Relaxed structures: amorphous C61Si28H6N5 at 2.060 g/cm³

A learned potential made each cell by melting and quenching, and DFT then relaxed it at 0 K.

A cell of the glass, at a fixed density (C64H7N5Si29), relaxed in r2SCAN+rVV10:
105
Lattice="11.0201 0 0 0 11.0201 0 0 0 11.0201" pbc="T T T"
C 9.768 1.721 0.122
N 5.038 3.304 0.105
C 10.221 3.081 0.266
N 7.097 5.708 0.292
Si 6.238 2.085 0.618
N 4.247 5.966 0.737
C 9.407 9.748 0.924
C 1.379 4.038 1.138
C 6.272 8.341 1.099
C 10.373 1.002 1.206
Si 8.095 4.666 1.249
Si 5.868 6.568 1.208
C 0.216 3.145 1.291
Si 4.199 4.314 1.339
H 9.344 8.754 1.358
C 7.587 2.921 1.626
C 10.078 10.694 1.642
C 0.226 1.833 1.99
C 2.492 3.813 1.997
C 5.762 9.275 2.017
N 5.525 1.412 2.092
Si 9.054 3.163 2.902
Si 5.741 10.913 2.901
Si 6.317 2.769 2.977
C 5.242 4.367 2.953
C 5.884 5.815 2.991
C 10.509 10.311 2.96
C 8.583 4.909 3.084
C 4.846 9.341 3.058
C 0.895 1.321 3.189
H 8.956 8.849 3.15
C 2.572 3.16 3.298
H 5.09 6.469 3.409
C 9.871 9.249 3.571
C 0.447 0.047 3.679
C 1.925 2.041 3.917
Si 3.92 4 4.229
Si 7.383 5.817 4.186
C 6.616 0.408 4.525
C 6.852 1.92 4.569
Si 4.502 8.611 4.678
C 10.262 8.706 4.793
C 0.883 10.509 4.936
Si 8.79 2.09 4.99
C 3.94 6.879 5.004
C 2.421 1.433 5.225
C 7.948 7.432 5.17
C 3.711 5.666 5.297
C 9.368 7.875 5.428
C 0.43 9.249 5.438
H 3.54 9.455 5.399
C 7.056 10.636 5.58
C 1.761 0.217 5.735
Si 6.636 8.761 5.736
C 4.254 3.04 5.813
C 6.847 4.676 5.835
H 0.739 5.458 5.834
C 3.509 1.785 6.023
Si 6.112 2.953 5.968
Si 8.615 4.179 5.975
C 1.038 8.671 6.577
Si 7.959 0.82 6.805
Si 3.674 4.52 6.812
H 0.767 7.65 6.834
C 0.798 5.116 6.864
Si 8.818 7.033 6.874
C 9.398 5.316 7.015
H 10.024 9.997 6.981
C 2.142 10.74 6.994
C 1.923 4.559 7.398
C 1.925 9.401 7.385
C 6.696 2.05 7.496
Si 6.491 5.428 7.574
Si 3.494 0.702 7.738
C 10.65 5.152 7.666
Si 6.049 7.7 7.772
C 9.77 10.295 7.995
C 9.014 0.375 8.226
C 4.762 4.906 8.332
C 4.323 7.408 8.436
C 8.63 7.916 8.485
C 6.329 2.168 8.817
C 1.806 4.161 8.767
Si 3.148 8.804 8.792
C 4.216 10.398 8.844
C 3.439 2.199 8.865
C 4.062 6.14 8.905
C 2.558 3.088 9.067
C 10.665 5.046 9.084
C 7.343 7.783 9.196
Si 9.86 9.015 9.341
Si 4.933 3.307 9.386
C 0.87 4.71 9.695
Si 7.716 5.905 9.674
Si 5.707 10.625 9.739
C 9.466 5.149 9.913
Si 8.592 0.702 10.03
C 6.705 1.232 9.971
N 2.279 7.848 10.141
Si 3.025 6.214 10.539
Si 7.098 8.978 10.623
Si 0.651 7.767 10.711
C 8.774 9.932 10.657
C 9.432 4.303 10.983
C 1.558 4.92 10.994

A cell of the glass, at a fixed density (C62H6N4Si29), relaxed in r2SCAN+rVV10:
101
Lattice="10.9331 0 0 0 10.9331 0 0 0 10.9331" pbc="T T T"
C 8.628 4.915 0.013
Si 10.488 9.461 0.092
Si 8.15 9.691 0.219
C 7.383 6.994 0.326
C 7.233 2.243 0.556
C 1.888 0.012 0.771
Si 2.598 2.966 1.005
C 2.83 1.058 1.117
Si 7.876 3.848 1.311
Si 9.864 5.66 1.316
H 2.099 9.991 1.255
H 7.356 6.98 1.412
Si 10.619 2.749 1.487
C 6.839 1.468 1.652
C 4.225 3.307 1.871
C 3.87 0.84 2.02
Si 6.956 10.546 2.081
N 1.255 3.076 2.155
C 10.082 1.188 2.261
C 4.685 2.067 2.289
C 9.536 4.063 2.287
Si 5.841 4.143 2.351
C 5.325 9.808 2.662
C 4.07 10.469 2.709
C 6.127 2.212 2.804
C 9.706 0.355 3.083
H 6.36 7.978 3.146
C 5.4 8.495 3.149
C 2.96 9.829 3.338
H 2.048 10.412 3.452
C 10.052 3.748 3.626
C 4.288 7.828 3.654
H 0.186 9.249 3.708
C 3.024 8.507 3.796
Si 0.971 3.147 3.961
Si 8.531 10.323 4.078
C 4.201 6.494 4.194
Si 5.601 5.284 4.389
C 2.102 7.563 4.479
C 10.726 8.597 4.493
Si 6.55 2.392 4.624
C 2.92 6.37 4.727
Si 8.887 3.208 4.813
C 0.745 7.571 4.897
C 9.42 8.852 4.9
Si 3.247 3.5 5.232
C 5.235 3.617 5.331
C 2.455 5.229 5.433
C 0.423 2.163 5.723
C 0.324 6.457 5.753
Si 7.474 0.581 5.874
C 10.041 2.378 6.016
C 1.19 5.327 5.952
Si 6.747 6.397 6.117
Si 8.709 7.728 6.234
H 0.779 4.519 6.543
C 10.047 6.443 6.453
N 3.096 2.391 6.575
Si 1.634 1.652 7.121
Si 5.91 3.888 7.095
C 5.225 6.986 7.14
C 4.93 8.348 7.052
Si 6.004 9.888 7.061
C 4.533 10.931 7.246
C 3.336 10.194 7.298
Si 4.432 1.711 7.399
Si 9.09 1.773 7.441
C 3.634 8.766 7.409
C 2.013 10.724 7.418
C 9.758 5.441 7.467
Si 7.955 4.841 7.73
C 4.32 6.143 7.866
C 1.03 9.829 7.902
C 2.685 7.891 7.96
C 8.261 8.408 8.021
C 4.745 4.829 8.119
C 7.511 9.709 8.092
C 1.393 8.404 8.173
C 10.62 10.161 8.247
C 3.033 6.55 8.324
C 9.987 0.56 8.589
C 5.366 2.625 8.616
C 8.415 3.139 8.608
C 10.503 5.173 8.602
C 0.438 7.473 8.58
N 1.497 2.348 8.776
C 0.728 6.084 8.805
C 4.347 3.783 8.93
C 2.055 5.603 8.873
Si 9.945 8.574 8.854
C 7.629 7.516 9.041
C 7.524 6.121 9.057
Si 8.154 0.094 9.199
Si 7.07 2.137 9.549
Si 2.506 3.737 9.486
Si 9.648 3.922 9.739
Si 0.292 1.467 9.751
C 7.66 5.838 10.441
C 7.515 8.082 10.438
N 10.531 2.765 10.696
C 0.761 0.057 10.917

A cell of the glass, at a fixed density (C64H6N6Si29), relaxed in r2SCAN+rVV10:
105
Lattice="11.0488 0 0 0 11.0488 0 0 0 11.0488" pbc="T T T"
C 3.63 0.176 0.252
C 3.017 8.5 0.311
C 2.122 1.942 0.393
C 4.426 8.945 0.353
C 4.693 10.351 0.454
C 3.524 1.536 0.645
Si 1.544 5.639 0.579
C 6.145 10.794 0.615
C 10.204 1.33 0.664
Si 10.659 3.079 0.823
C 8.918 0.778 0.875
C 1.446 2.996 0.956
C 2.391 7.353 1.101
C 4.421 2.184 1.443
C 10.925 6.139 1.408
C 6.583 0.765 1.537
Si 6.179 5.961 1.577
C 2.066 4.07 1.745
C 4.514 5.403 1.67
C 8.038 0.909 1.928
C 0.001 9.288 1.915
Si 0.743 7.591 2.027
C 5.635 1.724 2.104
Si 3.931 3.821 2.123
Si 10.045 4.743 2.282
Si 3.486 6.66 2.481
Si 7.821 4.869 2.765
C 5.996 7.341 2.886
C 10.736 10.072 2.903
C 4.733 7.862 3.204
C 8.492 1.297 3.305
C 5.852 2.439 3.311
Si 1.502 4.41 3.514
N 2.242 6.061 3.715
N 10.855 4.479 3.842
C 8.011 6.405 3.813
C 7.06 7.474 3.794
Si 7.542 2.779 3.949
C 4.651 3.122 3.853
H 3.957 2.271 3.963
C 10.504 10.768 4.032
C 9.468 0.757 4.184
C 4.62 8.838 4.237
C 2.616 0.718 4.7
C 9.094 6.496 4.657
C 6.987 8.442 4.849
C 3.267 9.219 4.771
C 2.467 10.354 4.84
C 2.185 3.355 4.902
C 5.748 9.152 5.026
C 2.178 1.922 5.101
H 6.916 0.176 5.254
Si 10.148 5.133 5.333
C 9.213 7.629 5.424
Si 2.226 6.301 5.468
Si 0.681 10.098 5.524
Si 4.601 3.928 5.568
H 5.426 5.174 5.613
C 8.132 8.47 5.703
C 7.965 2.875 5.778
C 3.045 8.076 5.762
Si 9.345 1.597 5.89
C 2.747 4.359 5.953
C 5.576 9.973 6.232
C 6.662 0.016 6.327
C 8.693 4.186 6.386
C 0.516 6.221 6.416
Si 10.722 7.945 6.382
H 7.967 4.974 6.617
N 10.629 2.512 6.654
Si 1.113 1.764 6.755
N 5.116 2.784 6.774
C 8.499 9.305 6.819
Si 6.615 1.955 6.901
C 3.715 8.391 6.942
C 7.954 10.584 6.934
N 0.735 0.066 7.017
C 4.62 9.555 7.13
C 2.197 4.073 7.348
C 8.91 0.527 7.404
H 4.416 2.57 7.481
C 9.766 9.04 7.483
N 1.901 2.905 7.799
Si 9.639 3.414 7.855
Si 1.468 5.744 8.109
H 4.583 10.037 8.11
Si 10.416 10.623 8.081
Si 3.264 7.233 8.333
Si 8.112 1.698 8.697
C 4.672 6.583 9.189
Si 8.483 6.233 9.764
Si 10.219 4.409 9.875
C 0.687 5.648 9.863
C 5.681 6.51 9.909
C 10.409 10.57 10.017
Si 8.475 10.936 10.389
Si 10.48 6.913 10.735
C 0.006 0.666 10.79
C 1.424 0.832 10.835
C 6.78 6.59 10.826
C 2.37 10.782 10.798
C 2.048 9.421 10.873
C 7.035 9.906 10.926
Si 6.137 8.351 10.98
Si 0.19 9.16 10.993

A cell of the glass, at a fixed density (C65H6N6Si30), relaxed in r2SCAN+rVV10:
107
Lattice="11.1364 0 0 0 11.1364 0 0 0 11.1364" pbc="T T T"
C 7.117 0.615 0.08
C 0.553 2.942 0.158
C 3.976 0.645 0.464
C 10.492 3.762 0.513
Si 3.19 5.413 0.539
Si 3.21 2.342 0.594
C 9.395 10.6 0.697
C 4.976 10.966 0.927
N 5.438 7.777 1.036
Si 4.337 9.137 0.971
C 1.412 2.507 1.14
C 7.612 4.828 1.086
Si 0.856 7.416 1.054
C 6.188 5.16 1.227
C 6.389 0.209 1.272
C 3.921 3.932 1.552
N 2.158 6.332 1.627
N 9.346 9.947 1.689
C 5.395 4.009 1.775
C 10.487 4.038 1.859
C 8.122 4.249 2.29
Si 6.098 6.902 2.414
C 6.722 0.376 2.593
C 9.49 4.66 2.621
C 5.987 3.092 2.655
Si 0.706 3.163 2.767
C 7.325 3.435 3.079
Si 3.24 9.283 3.102
C 7.971 0.511 3.329
Si 1.613 5.985 3.251
C 5.58 0.685 3.446
C 5.206 1.998 3.354
Si 3.472 3.969 3.423
Si 8.884 10.023 3.432
N 1.793 4.296 3.55
C 9.789 5.561 3.618
C 10.964 6.413 3.563
C 4.701 6.546 3.609
H 0.058 10.573 3.635
C 3.795 7.594 3.86
C 3.969 2.333 4.057
C 8.346 1.494 4.231
N 0.157 2.299 4.15
Si 7.28 8.218 4.166
C 7.902 2.884 4.313
C 10.955 7.599 4.261
C 4.451 5.303 4.379
C 10.393 10.547 4.393
Si 4.376 10.873 4.513
H 5.389 4.792 4.636
C 2.547 7.071 4.567
Si 1.395 8.534 4.567
Si 10.096 1.211 4.845
C 3.414 1.39 4.89
Si 8.875 5.501 5.2
Si 5.111 8.517 5.261
C 8.253 3.681 5.417
C 8.095 7.264 5.576
Si 0.839 2.739 5.728
Si 9.953 7.738 5.788
Si 3.506 6.144 5.901
C 2.493 1.7 6.03
Si 0.024 9.794 5.979
C 1.893 0.432 6.567
C 10.798 1.478 6.594
C 10.075 6.028 6.622
C 4.854 7.273 6.575
H 2.57 10.708 6.618
C 8.317 3.024 6.703
C 0.56 0.272 6.785
N 5.31 2.665 6.824
Si 0.421 4.805 6.952
C 7.802 6.997 7.024
C 2.352 5.35 7.226
Si 3.719 2.532 7.315
Si 6.792 2.441 7.437
C 8.904 6.266 7.597
Si 9.708 2.423 7.816
C 2.881 4.102 7.906
Si 6.146 7.306 7.949
C 10.603 3.999 8.377
H 0.722 8.288 8.487
C 5.701 8.996 8.635
Si 2.61 6.446 8.721
C 8.918 5.767 8.895
C 7.342 1.542 8.999
C 3.649 1.768 9.01
H 3.977 6.941 8.961
C 8.74 1.467 9.143
C 5.074 9.97 9.068
C 1.286 7.681 9.195
C 2.699 3.982 9.272
C 10.072 4.949 9.408
C 6.519 6.331 9.599
Si 4.673 0.474 9.815
C 7.801 5.766 9.831
C 3.178 2.718 9.88
C 6.477 0.987 10.03
C 2.211 5.159 10.067
H 0.752 2.796 10.232
Si 0.513 6.098 10.176
C 2.039 8.387 10.208
C 9.635 4.496 10.752
C 2.978 8.798 10.914
Si 8.923 1.041 10.96
C 8.344 5.065 11.044
Si 5.359 6.321 11.093
